Relaxed surfaces of SrAl8Ni7 (R-3m)

Miller indices refer to the conventional cell with roughly a = 4.1 Å, c = 47.7 Å. A slab's termination, or an adsorbate's site, needn't be the most stable one. Unless it was free, the lattice is the bulk crystal's, which may come from another functional.

A (0001) slab (8 Al, 7 Ni and 1 Sr atoms), relaxed in r2SCAN with the first 6 atoms held:
16
Lattice="4.0539 0 0 -2.027 3.5108 0 0 0 29.1168" pbc="T T F"
Ni 0 2.341 12.438
Al 2.027 1.17 13.235
Ni 0 0 14.061
Al 0 2.341 14.899
Ni 2.027 1.17 15.72
Al 0 0 16.542
Sr 0 0 7.826
Al 0 2.341 10.011
Ni 2.027 1.17 10.809
Al 0 0 11.527
Ni 0 2.341 17.391
Al 2.027 1.17 18.185
Ni 0 0 19.006
Al 0 2.341 19.935
Ni 2.027 1.17 20.6
Al 0 0 21.432

A (0001) slab (16 Al, 14 Ni and 2 Sr atoms), relaxed in r2SCAN:
32
Lattice="4.0539 0 0 0 7.0216 0 0 0 31.4407" pbc="T T F"
Sr 0 7.003 8.019
Al 0 2.491 10.016
Al 2.027 5.663 9.988
Ni 2.027 1.165 10.64
Ni 0 4.698 10.915
Al 0 0.035 11.496
Al 2.027 3.479 11.591
Ni 2.027 5.856 12.408
Ni 0 2.351 12.464
Al 2.027 1.169 13.193
Al 0 4.685 13.285
Ni 0 0.021 14.01
Ni 2.027 3.49 14.102
Al 0 2.335 14.921
Al 2.027 5.859 14.878
Ni 2.027 1.17 15.72
Ni 0 4.681 15.72
Al 0 0.006 16.519
Al 2.027 3.503 16.562
Ni 2.027 5.872 17.338
Ni 0 2.319 17.431
Al 2.027 1.172 18.248
Al 0 4.677 18.156
Ni 2.027 3.506 19.032
Ni 0 7.011 18.977
Al 2.027 5.883 19.849
Al 0 2.305 19.944
Ni 0 4.664 20.526
Ni 2.027 1.175 20.8
Al 0 6.871 21.425
Al 2.027 3.699 21.453
Sr 0 2.359 23.422
